Relaxed structures from a DFT study of B at the Σ7 (321)[-111] symmetric tilt grain boundary in fcc Ir

They can include metastable forms and reference structures, such as a clean host or a free molecule. Learned potentials proposed many of the starting structures, and made any amorphous part.

A bicrystal and its third vector (BIr144), relaxed in r2SCAN:
145
Lattice="8.8796 -4.1531 -0.0041 2.2199 8.3061 -0.0028 -0.0139 -0.0048 25.2739" pbc="T T T"
Ir 6.046 -2.514 0.539
Ir 3.826 1.637 0.538
Ir 1.607 5.792 0.537
Ir 3.998 -0.879 0.891
Ir 1.78 3.275 0.888
Ir 8.44 3.277 0.886
Ir 1.645 0.376 1.406
Ir 8.305 0.375 1.399
Ir 6.086 4.529 1.403
Ir 8.295 -2.227 1.957
Ir 6.076 1.925 1.959
Ir 3.858 6.077 1.959
Ir 6.111 -0.742 2.476
Ir 3.892 3.41 2.475
Ir 10.551 3.409 2.471
Ir 3.878 0.731 2.978
Ir 1.66 4.882 2.976
Ir 8.319 4.885 2.977
Ir 1.659 2.217 3.474
Ir 8.317 2.217 3.471
Ir 6.1 6.368 3.474
Ir 1.671 -0.442 3.997
Ir 8.33 -0.443 3.995
Ir 6.11 3.708 3.997
Ir 8.325 -3.114 4.51
Ir 6.104 1.036 4.509
Ir 3.885 5.19 4.507
Ir 6.114 -1.636 5.048
Ir 3.893 2.515 5.047
Ir 10.551 2.519 5.027
Ir 3.889 -0.161 5.552
Ir 1.67 3.991 5.553
Ir 8.33 3.995 5.551
Ir 1.66 1.327 6.041
Ir 8.317 1.331 6.032
Ir 6.1 5.481 6.035
Ir 8.338 -1.327 6.58
Ir 6.116 2.824 6.582
Ir 3.895 6.973 6.578
Ir 6.105 0.16 7.072
Ir 3.884 4.311 7.068
Ir 10.544 4.316 7.07
Ir 1.659 5.8 7.549
Ir 6.103 -2.515 7.577
Ir 3.879 1.633 7.576
Ir 3.886 -1.043 8.116
Ir 1.676 3.118 8.113
Ir 8.33 3.118 8.112
Ir 1.668 0.438 8.618
Ir 8.328 0.451 8.612
Ir 6.106 4.596 8.62
Ir 8.337 -2.218 9.143
Ir 6.117 1.936 9.147
Ir 3.892 6.085 9.139
Ir 6.114 -0.735 9.642
Ir 3.916 3.402 9.633
Ir 10.549 3.416 9.636
Ir 3.885 0.731 10.146
Ir 1.655 4.891 10.15
Ir 8.321 4.898 10.148
Ir 1.698 2.228 10.701
Ir 8.336 2.244 10.674
Ir 6.133 6.381 10.668
Ir 1.69 -0.378 11.223
Ir 8.313 -0.382 11.204
Ir 6.14 3.786 11.231
Ir 8.208 -3.272 11.733
Ir 6.005 0.872 11.732
Ir 3.796 5.041 11.705
Ir 6.156 -1.642 12.098
Ir 3.985 2.476 12.088
Ir 10.599 2.552 12.088
B 1.799 4.071 12.151
Ir 9.455 -1.67 13.191
Ir 7.249 2.508 13.188
Ir 5.042 6.664 13.181
Ir 2.67 0.874 13.55
Ir 7.097 5.034 13.547
Ir 9.326 0.925 13.571
Ir 9.438 3.757 14.049
Ir 5.005 -0.39 14.051
Ir 2.817 3.753 14.05
Ir 7.21 -1.935 14.616
Ir 4.992 2.218 14.611
Ir 2.784 6.385 14.616
Ir 0.533 0.728 15.133
Ir 7.185 0.728 15.129
Ir 4.972 4.891 15.128
Ir 2.761 -0.746 15.634
Ir 7.197 3.41 15.631
Ir 9.396 -0.754 15.651
Ir 4.974 -2.228 16.135
Ir 2.751 1.926 16.132
Ir 9.417 1.926 16.131
Ir 4.963 0.436 16.661
Ir 2.743 4.588 16.652
Ir 9.407 4.585 16.654
Ir 7.19 -1.046 17.158
Ir 4.971 3.107 17.161
Ir 2.754 7.257 17.168
Ir 0.525 1.626 17.703
Ir 7.183 1.629 17.7
Ir 4.965 5.781 17.702
Ir 2.748 0.15 18.211
Ir 9.408 0.151 18.202
Ir 7.187 4.303 18.206
Ir 4.978 -1.339 18.695
Ir 2.759 2.815 18.691
Ir 9.419 2.815 18.695
Ir 7.18 -2.835 19.241
Ir 4.961 1.319 19.239
Ir 2.741 5.471 19.242
Ir 0.531 -0.171 19.727
Ir 7.191 -0.17 19.719
Ir 4.972 3.984 19.722
Ir 9.414 -1.647 20.225
Ir 7.195 2.506 20.229
Ir 4.973 6.658 20.232
Ir 2.746 1.026 20.771
Ir 9.406 1.027 20.767
Ir 7.186 5.179 20.768
Ir 4.972 -0.452 21.279
Ir 2.752 3.699 21.277
Ir 9.411 3.7 21.278
Ir 7.18 -1.946 21.804
Ir 4.961 2.206 21.803
Ir 2.741 6.359 21.803
Ir 0.522 0.721 22.298
Ir 7.182 0.721 22.299
Ir 4.961 4.873 22.298
Ir 2.752 -0.753 22.805
Ir 9.413 -0.753 22.796
Ir 7.191 3.401 22.802
Ir 4.938 -2.238 23.317
Ir 2.717 1.914 23.318
Ir 9.379 1.916 23.313
Ir 4.947 0.365 23.874
Ir 2.726 4.517 23.871
Ir 9.386 4.519 23.872
Ir 7.302 -0.885 24.384
Ir 5.08 3.266 24.386
Ir 2.861 7.42 24.387
Ir 0.467 1.629 24.739
Ir 7.127 1.63 24.739
Ir 4.907 5.781 24.738

A bicrystal and its third vector (Ir144), relaxed in r2SCAN:
144
Lattice="8.8796 -4.1531 0 2.2199 8.3061 0 0 0 25.2322" pbc="T T T"
Ir 6.044 -2.515 0.536
Ir 3.824 1.638 0.536
Ir 1.604 5.791 0.536
Ir 3.996 -0.878 0.888
Ir 1.776 3.275 0.888
Ir 8.436 3.275 0.888
Ir 1.643 0.375 1.402
Ir 8.303 0.375 1.402
Ir 6.083 4.529 1.402
Ir 8.294 -2.227 1.959
Ir 6.074 1.926 1.959
Ir 3.854 6.079 1.959
Ir 6.109 -0.742 2.472
Ir 3.889 3.411 2.472
Ir 10.548 3.411 2.472
Ir 3.877 0.731 2.975
Ir 1.657 4.884 2.975
Ir 8.317 4.884 2.975
Ir 1.657 2.217 3.473
Ir 8.317 2.217 3.473
Ir 6.097 6.37 3.473
Ir 1.668 -0.443 3.998
Ir 8.327 -0.443 3.998
Ir 6.107 3.71 3.998
Ir 8.322 -3.117 4.505
Ir 6.102 1.036 4.505
Ir 3.883 5.189 4.505
Ir 6.111 -1.638 5.044
Ir 3.891 2.515 5.044
Ir 10.551 2.515 5.044
Ir 3.888 -0.16 5.55
Ir 1.668 3.993 5.55
Ir 8.327 3.993 5.55
Ir 1.656 1.329 6.036
Ir 8.316 1.329 6.036
Ir 6.096 5.482 6.036
Ir 8.334 -1.329 6.58
Ir 6.114 2.824 6.58
Ir 3.894 6.977 6.58
Ir 6.102 0.16 7.066
Ir 3.882 4.313 7.066
Ir 10.542 4.313 7.066
Ir 6.099 -2.515 7.572
Ir 3.879 1.638 7.572
Ir 1.659 5.791 7.572
Ir 3.887 -1.036 8.111
Ir 1.667 3.117 8.111
Ir 8.327 3.117 8.111
Ir 1.662 0.443 8.618
Ir 8.322 0.443 8.618
Ir 6.102 4.596 8.618
Ir 8.332 -2.217 9.143
Ir 6.113 1.936 9.143
Ir 3.893 6.089 9.143
Ir 6.113 -0.731 9.641
Ir 3.893 3.422 9.641
Ir 10.553 3.422 9.641
Ir 3.881 0.742 10.144
Ir 1.661 4.895 10.144
Ir 8.321 4.895 10.144
Ir 1.695 2.227 10.657
Ir 8.355 2.227 10.657
Ir 6.135 6.38 10.657
Ir 1.687 -0.375 11.214
Ir 8.347 -0.375 11.214
Ir 6.127 3.778 11.214
Ir 8.213 -3.275 11.728
Ir 5.993 0.878 11.728
Ir 3.774 5.031 11.728
Ir 6.166 -1.638 12.08
Ir 3.946 2.515 12.08
Ir 10.606 2.515 12.08
Ir 9.496 -1.638 13.152
Ir 7.276 2.515 13.152
Ir 5.056 6.668 13.152
Ir 2.664 0.878 13.505
Ir 9.323 0.878 13.505
Ir 7.103 5.031 13.505
Ir 5.017 -0.375 14.018
Ir 2.797 3.778 14.018
Ir 9.457 3.778 14.018
Ir 7.245 -1.926 14.575
Ir 5.025 2.227 14.575
Ir 2.805 6.38 14.575
Ir 0.551 0.742 15.088
Ir 7.211 0.742 15.088
Ir 4.991 4.895 15.088
Ir 2.783 -0.731 15.591
Ir 9.443 -0.731 15.591
Ir 7.223 3.422 15.591
Ir 5.003 -2.217 16.089
Ir 2.783 1.936 16.089
Ir 9.442 1.936 16.089
Ir 4.992 0.443 16.614
Ir 2.772 4.596 16.614
Ir 9.432 4.596 16.614
Ir 7.217 -1.036 17.121
Ir 4.997 3.117 17.121
Ir 2.777 7.27 17.121
Ir 0.549 1.638 17.66
Ir 7.209 1.638 17.66
Ir 4.989 5.791 17.66
Ir 2.772 0.16 18.166
Ir 9.432 0.16 18.166
Ir 7.212 4.313 18.166
Ir 5.004 -1.329 18.652
Ir 2.784 2.824 18.652
Ir 9.444 2.824 18.652
Ir 7.206 -2.824 19.196
Ir 4.986 1.329 19.196
Ir 2.766 5.482 19.196
Ir 0.558 -0.16 19.682
Ir 7.218 -0.16 19.682
Ir 4.998 3.993 19.682
Ir 9.441 -1.638 20.188
Ir 7.221 2.515 20.188
Ir 5.001 6.669 20.188
Ir 2.773 1.036 20.728
Ir 9.432 1.036 20.728
Ir 7.212 5.189 20.728
Ir 4.998 -0.443 21.234
Ir 2.778 3.71 21.234
Ir 9.437 3.71 21.234
Ir 7.207 -1.936 21.759
Ir 4.987 2.217 21.759
Ir 2.767 6.37 21.759
Ir 0.547 0.731 22.257
Ir 7.207 0.731 22.257
Ir 4.987 4.884 22.257
Ir 2.779 -0.742 22.76
Ir 9.438 -0.742 22.76
Ir 7.219 3.411 22.76
Ir 4.964 -2.227 23.273
Ir 2.744 1.926 23.273
Ir 9.404 1.926 23.273
Ir 4.973 0.375 23.83
Ir 2.753 4.529 23.83
Ir 9.413 4.529 23.83
Ir 7.326 -0.878 24.344
Ir 5.106 3.275 24.344
Ir 2.886 7.428 24.344
Ir 0.494 1.638 24.696
Ir 7.154 1.638 24.696
Ir 4.934 5.791 24.696

A bicrystal and its third vector (Ir48), relaxed in r2SCAN:
{"group": "P2_1/c", "cell": {"a": 4.709, "b": 25.238, "c": 6.66, "beta": 118.13}, "sites": [["Ir", "4e", 0.0385, 0.03, 0.679], ["Ir", "4e", 0.0911, 0.6944, 0.5269], ["Ir", "4e", 0.1067, 0.0916, 0.0352], ["Ir", "4e", 0.1766, 0.6321, 0.891], ["Ir", "4e", 0.1783, 0.152, 0.3923], ["Ir", "4e", 0.211, 0.2148, 0.7205], ["Ir", "4e", 0.2498, 0.5714, 0.2495], ["Ir", "4e", 0.3201, 0.5108, 0.6053], ["Ir", "4e", 0.3944, 0.0501, 0.464], ["Ir", "4e", 0.3949, 0.7287, 0.9558], ["Ir", "4e", 0.4639, 0.6724, 0.3168], ["Ir", "4e", 0.4659, 0.1124, 0.823]]}
